Relaxed structures from a DFT study of a vacancy of La next to interstitial H in LaAlO3 (R-3c)

They can include metastable forms and reference structures, such as a clean host or a free molecule. Learned potentials proposed many of the starting structures, and made any amorphous part.

A periodic cell (Al32HLa31O96, charge -2), relaxed in HSE06:
160
Lattice="0 0 -13.0697 0 -12.3752 4.3566 -10.7172 6.1876 4.3566" pbc="T T T"
O -1.233 -2.222 -9.869
O -1.192 -7.191 -9.808
O -0.153 -4.697 -9.724
O -2.808 -0.034 -9.743
Al -0.004 -3.096 -8.716
O -2.459 -6.126 -7.716
O -5.242 -1.483 -7.703
O -4.145 0.976 -7.652
O -7.892 3.15 -7.704
O -4.039 -3.83 -7.571
O -1.412 -3.672 -7.601
La -2.695 -1.571 -7.621
O -9.49 5.329 -7.552
O -1.528 -8.614 -7.521
O -6.832 0.679 -7.532
O -1.458 0.688 -7.542
Al -2.714 -4.659 -6.554
Al -0.015 -9.277 -6.531
Al -5.363 -0.009 -6.534
Al -8.039 4.64 -6.54
O -3.872 -9.919 -5.578
O -1.224 -5.323 -5.513
La -5.353 -3.199 -5.513
O -9.246 -0.66 -5.527
O -3.89 -0.665 -5.535
O -9.28 3.668 -5.466
O -1.211 -10.252 -5.426
O -0.142 -7.783 -5.379
La -2.691 -7.689 -5.432
O -9.303 -5.571 -5.432
O -3.875 -5.563 -5.376
O -6.674 -5.305 -5.398
O -8.182 -3.129 -5.388
O -2.801 -3.14 -5.362
O -6.567 -0.98 -5.432
O -1.226 -0.97 -5.445
La -8.035 1.546 -5.447
O -5.491 1.491 -5.369
La -2.672 1.535 -5.446
La -10.708 6.181 -5.435
O -5.513 -7.847 -5.295
Al -2.679 -10.816 -4.365
Al -5.364 -6.191 -4.402
Al -0.004 -6.191 -4.359
Al -8.03 -1.551 -4.364
Al -2.683 -1.547 -4.361
Al -5.358 3.094 -4.352
O -10.575 4.701 -3.352
La -5.37 -9.262 -3.256
O -2.549 -9.228 -3.344
O -1.449 -6.782 -3.274
O -10.604 -4.587 -3.328
La -8.027 -4.646 -3.284
O -5.219 -4.589 -3.324
La -2.697 -4.635 -3.284
O -9.517 -2.128 -3.285
O -4.137 -2.121 -3.271
La -10.715 0.025 -3.267
O -7.895 0.047 -3.335
La -5.36 -0.005 -3.274
O -2.547 0.06 -3.349
O -6.799 2.504 -3.261
O -4.127 -7.052 -3.19
O -6.795 -6.776 -3.23
O -6.834 -2.42 -3.181
O -1.463 -2.414 -3.183
O -9.472 2.229 -3.208
O -4.131 2.233 -3.191
Al -2.68 -7.735 -2.183
Al -5.363 -3.093 -2.185
Al -8.033 1.548 -2.176
Al -2.69 1.552 -2.169
O -6.595 -8.428 -1.151
O -1.225 -8.421 -1.166
O -9.263 -3.76 -1.157
O -3.897 -3.763 -1.167
O -6.585 0.873 -1.156
O -3.909 -8.697 -1.089
La -5.358 -6.19 -1.089
La -0.001 -6.191 -1.088
O -6.586 -4.062 -1.089
O -1.216 -4.051 -1.068
La -8.031 -1.559 -1.089
La -2.678 -1.558 -1.1
O -9.268 0.584 -1.089
O -3.913 0.563 -1.108
La -10.716 3.091 -1.089
O -0.159 -10.886 -1
O -8.189 -6.241 -1.012
O -2.8 -6.237 -1.027
O -5.509 -1.592 -1.022
O -0.139 -1.59 -1.023
O -8.175 3.039 -1.022
Al -8.036 -4.637 0.007
Al -2.678 -4.64 0.006
Al -5.355 0.016 -0.004
O -5.226 -7.686 1.012
O -7.884 -3.027 1.003
O -2.55 -3.04 1.018
O -10.591 1.583 1.03
O -5.173 1.656 0.987
O -1.453 -9.844 1.117
La -8.034 -7.716 1.106
La -2.69 -7.715 1.078
O -6.813 -5.51 1.146
O -9.492 -5.213 1.092
O -4.131 -5.238 1.051
La -10.712 -3.095 1.096
La -5.36 -3.106 1.106
La -0.008 -3.08 1.089
O -4.123 -0.845 1.15
O -6.796 -0.557 1.106
O -1.44 -0.601 1.089
La -2.66 1.514 1.089
La -8.061 1.557 1.088
O -9.511 4.028 1.066
O -1.461 -5.513 1.17
O -9.49 -0.874 1.157
O -6.862 3.707 1.181
Al -10.715 -6.185 2.183
Al -5.353 -6.185 2.223
Al -0.003 -6.181 2.178
Al -8.039 -1.556 2.186
Al -2.679 -1.549 2.179
Al -10.713 3.096 2.181
Al -5.411 3.091 2.212
O -3.844 -6.883 3.116
O -1.246 -11.507 3.208
O -6.641 -7.16 3.198
O -9.276 -6.879 3.184
O -5.465 -4.607 3.22
O -6.595 -2.213 3.209
O -9.252 2.425 3.189
La -5.391 -9.248 3.254
La -7.949 -4.699 3.335
La -2.753 -4.657 3.319
O -9.264 -2.538 3.254
O -3.92 -2.463 3.254
O -8.202 -0.057 3.348
La -5.349 -0.044 3.278
O -6.573 2.078 3.274
O -2.87 -9.34 3.399
Al -2.65 -7.691 4.323
Al -8.005 -7.714 4.376
Al -10.707 -3.095 4.355
Al -5.352 -3.143 4.37
Al -8.042 1.553 4.357
Al -10.715 6.186 4.356
O -4.231 -8.142 5.445
H -4.713 -7.306 5.446
La -10.688 -6.186 5.443
O -8.06 -6.151 5.394
O -6.818 -3.66 5.446
La -8.036 -1.551 5.446
O -10.569 -1.479 5.354
O -9.502 0.988 5.446
O -9.491 -3.936 5.526
Al -7.999 -4.672 6.522
La -7.987 -7.679 7.573
La -10.684 -3.124 7.613

A periodic cell (Al32HLa31O96, charge -2), relaxed in DD-r2SCAN (22.6% exact exchange):
160
Lattice="0 0 -13.0462 0 -12.3347 4.3487 -10.6821 6.1673 4.3487" pbc="T T T"
O -1.247 -2.248 -9.85
O -0.111 -4.681 -9.711
O -2.761 -0.034 -9.728
Al -0.004 -3.088 -8.701
O -2.475 -6.111 -7.699
O -5.258 -1.484 -7.686
O -7.903 3.135 -7.688
O -4.014 -3.801 -7.56
O -1.393 -3.693 -7.59
La -2.681 -1.565 -7.608
O -4.112 0.939 -7.639
O -1.503 -8.564 -7.512
O -6.787 0.705 -7.522
O -1.432 0.716 -7.532
O -9.438 5.339 -7.542
Al -0.015 -9.25 -6.519
Al -2.705 -4.647 -6.544
Al -5.344 -0.011 -6.522
Al -8.012 4.623 -6.529
O -3.877 -9.918 -5.567
O -1.238 -5.335 -5.499
La -5.337 -3.186 -5.502
O -9.236 -0.691 -5.514
O -3.897 -0.696 -5.522
O -9.267 3.688 -5.455
O -1.223 -10.189 -5.416
O -0.105 -7.756 -5.374
La -2.687 -7.664 -5.425
O -3.879 -5.52 -5.369
O -6.665 -5.317 -5.392
O -8.121 -3.12 -5.378
O -2.757 -3.13 -5.358
La 0 -3.085 -5.436
O -6.566 -0.942 -5.422
O -1.241 -0.935 -5.436
La -8.01 1.54 -5.437
O -5.434 1.487 -5.363
La -2.665 1.531 -5.436
La -10.673 6.162 -5.427
O -5.461 -7.821 -5.29
Al -2.668 -10.782 -4.359
Al -5.346 -6.173 -4.396
Al -0.003 -6.172 -4.351
Al -8.004 -1.548 -4.356
Al -2.675 -1.544 -4.355
Al -5.34 3.082 -4.344
La -5.35 -9.237 -3.251
O -2.577 -9.202 -3.335
O -1.424 -6.795 -3.268
O -10.602 -4.578 -3.319
La -7.999 -4.634 -3.277
O -5.237 -4.579 -3.316
La -2.685 -4.623 -3.278
O -9.467 -2.155 -3.279
O -4.105 -2.149 -3.267
La -10.68 0.02 -3.26
O -7.905 0.042 -3.325
La -5.342 -0.009 -3.269
O -2.576 0.055 -3.34
O -6.758 2.46 -3.257
O -10.576 4.682 -3.342
O -4.094 -7 -3.187
O -6.755 -6.787 -3.227
O -6.79 -2.384 -3.18
O -1.438 -2.377 -3.181
O -9.423 2.25 -3.205
O -4.097 2.256 -3.189
Al -2.67 -7.711 -2.18
Al -5.345 -3.086 -2.182
Al -8.007 1.542 -2.173
Al -2.682 1.545 -2.165
O -1.242 -8.427 -1.161
O -9.251 -3.78 -1.153
O -3.904 -3.782 -1.162
O -6.583 0.838 -1.151
O -3.915 -8.637 -1.087
O -6.593 -8.433 -1.147
La -5.341 -6.169 -1.088
La 0 -6.17 -1.087
O -6.582 -4.018 -1.087
O -1.231 -4.008 -1.067
La -8.006 -1.552 -1.088
La -2.671 -1.553 -1.097
O -9.256 0.614 -1.087
O -3.918 0.59 -1.107
O -0.12 -10.849 -1.002
O -8.126 -6.22 -1.014
O -2.754 -6.216 -1.028
O -5.453 -1.588 -1.023
O -0.101 -1.586 -1.024
O -8.113 3.03 -1.025
Al -8.009 -4.624 0.007
Al -2.669 -4.627 0.005
Al -5.336 0.013 -0.005
O -5.245 -7.665 1.013
O -7.894 -3.022 1.005
O -2.577 -3.034 1.019
O -10.591 1.575 1.03
O -5.187 1.644 0.989
O -1.429 -9.848 1.114
La -8.007 -7.696 1.102
La -2.679 -7.695 1.076
O -6.771 -5.465 1.141
O -4.099 -5.254 1.05
O -9.441 -5.229 1.09
La -10.675 -3.088 1.094
La -5.341 -3.1 1.102
La -0.004 -3.077 1.087
O -4.089 -0.818 1.145
O -6.755 -0.589 1.102
O -1.417 -0.631 1.086
La -8.031 1.549 1.084
La -2.649 1.503 1.087
O -9.46 3.984 1.065
O -1.436 -5.466 1.165
O -9.438 -0.843 1.151
O -6.824 3.713 1.176
Al -10.679 -6.165 2.179
Al -5.335 -6.166 2.221
Al -0.002 -6.164 2.174
Al -8.011 -1.552 2.181
Al -2.67 -1.548 2.175
Al -10.677 3.084 2.177
Al -5.394 3.079 2.208
O -3.849 -6.89 3.114
O -1.26 -11.502 3.204
La -5.373 -9.215 3.249
O -6.633 -7.11 3.195
O -9.264 -6.887 3.182
O -5.415 -4.596 3.216
O -9.254 -2.494 3.248
O -6.59 -2.237 3.203
O -9.243 2.381 3.186
O -1.206 -7.138 3.254
La -7.926 -4.681 3.327
La -2.744 -4.643 3.311
O -3.924 -2.428 3.251
O -8.136 -0.056 3.338
La -5.334 -0.043 3.271
O -6.568 2.1 3.269
O -2.825 -9.311 3.391
Al -2.641 -7.666 4.315
Al -10.672 -3.087 4.347
Al -8.014 1.545 4.348
Al -10.678 6.163 4.347
Al -7.976 -7.691 4.369
Al -5.335 -3.136 4.363
O -10.571 -1.48 5.347
O -4.203 -8.14 5.435
H -4.685 -7.307 5.435
La -10.658 -6.171 5.433
O -8.056 -6.135 5.385
O -6.784 -3.671 5.435
La -8.007 -1.55 5.435
O -9.451 0.949 5.435
O -9.44 -3.899 5.511
Al -7.97 -4.658 6.508
La -7.961 -7.655 7.56
O -9.288 -5.525 7.621
La -10.65 -3.112 7.6

A periodic cell (Al32HLa31O96, charge -2), relaxed in r2SCAN:
160
Lattice="0 0 -13.1111 0 -12.3986 4.3704 -10.7375 6.1993 4.3704" pbc="T T T"
O -1.248 -2.248 -9.898
O -0.128 -4.706 -9.758
O -2.789 -0.034 -9.777
Al -0.004 -3.104 -8.744
O -2.478 -6.142 -7.739
O -5.273 -1.492 -7.724
O -4.14 0.954 -7.678
O -7.93 3.152 -7.727
O -4.04 -3.83 -7.598
O -1.405 -3.701 -7.626
La -2.696 -1.574 -7.646
O -6.829 0.697 -7.559
O -1.447 0.707 -7.569
O -9.493 5.356 -7.581
O -1.518 -8.617 -7.549
Al -0.015 -9.297 -6.552
Al -2.719 -4.671 -6.576
Al -5.372 -0.011 -6.555
Al -8.054 4.647 -6.562
O -3.891 -9.958 -5.594
O -3.91 -0.688 -5.55
La -2.699 -7.705 -5.451
O -9.331 -5.564 -5.452
O -1.24 -5.353 -5.527
La -5.364 -3.203 -5.529
La 0.001 -3.102 -5.463
O -1.24 -0.952 -5.463
O -9.277 -0.683 -5.541
La -8.051 1.548 -5.464
La -2.679 1.539 -5.463
O -9.309 3.695 -5.484
La -10.729 6.193 -5.453
O -1.224 -10.252 -5.443
O -0.118 -7.797 -5.401
O -3.895 -5.56 -5.398
O -6.694 -5.335 -5.418
O -8.175 -3.136 -5.407
O -2.785 -3.147 -5.383
O -6.593 -0.959 -5.449
O -5.476 1.495 -5.39
O -5.504 -7.862 -5.315
Al -2.683 -10.838 -4.38
Al -5.373 -6.205 -4.418
Al -0.003 -6.204 -4.373
Al -8.045 -1.556 -4.378
Al -2.688 -1.552 -4.376
Al -5.368 3.098 -4.366
O -2.577 -9.25 -3.351
O -2.574 0.056 -3.357
O -10.617 4.706 -3.36
La -5.378 -9.284 -3.268
O -1.437 -6.82 -3.284
La -8.041 -4.658 -3.294
O -10.645 -4.601 -3.336
O -5.249 -4.602 -3.334
La -2.7 -4.648 -3.294
O -9.523 -2.156 -3.296
O -4.133 -2.147 -3.282
La -10.735 0.021 -3.277
O -7.933 0.042 -3.342
La -5.37 -0.008 -3.285
O -6.798 2.483 -3.272
O -4.121 -7.048 -3.204
O -6.795 -6.811 -3.241
O -6.833 -2.409 -3.195
O -1.453 -2.402 -3.197
O -9.477 2.251 -3.222
O -4.123 2.256 -3.205
Al -2.684 -7.752 -2.19
Al -5.373 -3.102 -2.193
Al -8.048 1.55 -2.184
Al -2.695 1.553 -2.176
O -6.622 -8.465 -1.152
O -1.242 -8.459 -1.166
O -9.292 -3.788 -1.158
O -3.917 -3.79 -1.168
O -6.612 0.853 -1.156
O -3.93 -8.693 -1.093
La -5.368 -6.202 -1.093
La 0 -6.203 -1.092
O -6.61 -4.051 -1.093
O -1.231 -4.039 -1.072
La -8.047 -1.561 -1.093
La -2.684 -1.561 -1.103
O -9.299 0.606 -1.093
O -3.933 0.583 -1.113
O -0.135 -10.906 -1.006
O -8.182 -6.253 -1.018
O -2.781 -6.248 -1.034
O -5.496 -1.596 -1.028
O -0.114 -1.594 -1.029
O -8.168 3.046 -1.03
Al -2.683 -4.651 0.005
Al -8.051 -4.648 0.007
Al -5.364 0.013 -0.005
O -5.259 -7.705 1.018
O -2.578 -3.05 1.024
O -7.921 -3.037 1.009
O -10.633 1.583 1.035
O -5.201 1.655 0.992
O -1.442 -9.887 1.121
La -8.048 -7.736 1.108
La -2.694 -7.734 1.081
O -6.813 -5.505 1.148
O -4.127 -5.271 1.055
O -9.497 -5.244 1.096
La -10.731 -3.104 1.099
La -5.369 -3.115 1.108
La -0.005 -3.092 1.092
O -4.116 -0.832 1.15
O -6.795 -0.581 1.11
O -1.429 -0.625 1.092
La -2.663 1.512 1.092
La -8.073 1.558 1.09
O -9.515 4.015 1.069
O -1.45 -5.506 1.171
O -9.493 -0.858 1.156
O -6.865 3.725 1.182
Al -10.734 -6.198 2.19
Al -5.363 -6.199 2.232
Al -0.002 -6.196 2.185
Al -8.053 -1.56 2.192
Al -2.684 -1.555 2.186
Al -10.733 3.1 2.188
Al -5.422 3.095 2.218
O -3.862 -6.914 3.129
O -1.261 -11.551 3.221
O -6.66 -7.157 3.212
O -9.305 -6.911 3.197
O -5.456 -4.62 3.232
O -6.62 -2.238 3.22
O -9.284 2.406 3.202
La -5.401 -9.265 3.265
O -1.206 -7.187 3.27
La -7.967 -4.706 3.343
La -2.757 -4.666 3.327
O -9.296 -2.52 3.263
O -3.939 -2.451 3.266
La -5.361 -0.044 3.288
O -6.596 2.1 3.284
O -2.854 -9.359 3.408
O -8.193 -0.057 3.355
Al -2.655 -7.706 4.336
Al -8.018 -7.73 4.39
Al -5.362 -3.153 4.384
Al -10.727 -3.103 4.369
Al -8.056 1.553 4.37
Al -10.734 6.195 4.369
O -8.086 -6.166 5.412
O -10.612 -1.487 5.373
O -4.231 -8.172 5.462
H -4.716 -7.332 5.463
La -10.711 -6.202 5.46
O -9.495 -3.929 5.538
O -6.822 -3.683 5.462
La -8.049 -1.558 5.462
O -9.506 0.966 5.462
Al -8.011 -4.682 6.541
La -8.003 -7.695 7.598
La -10.704 -3.129 7.637
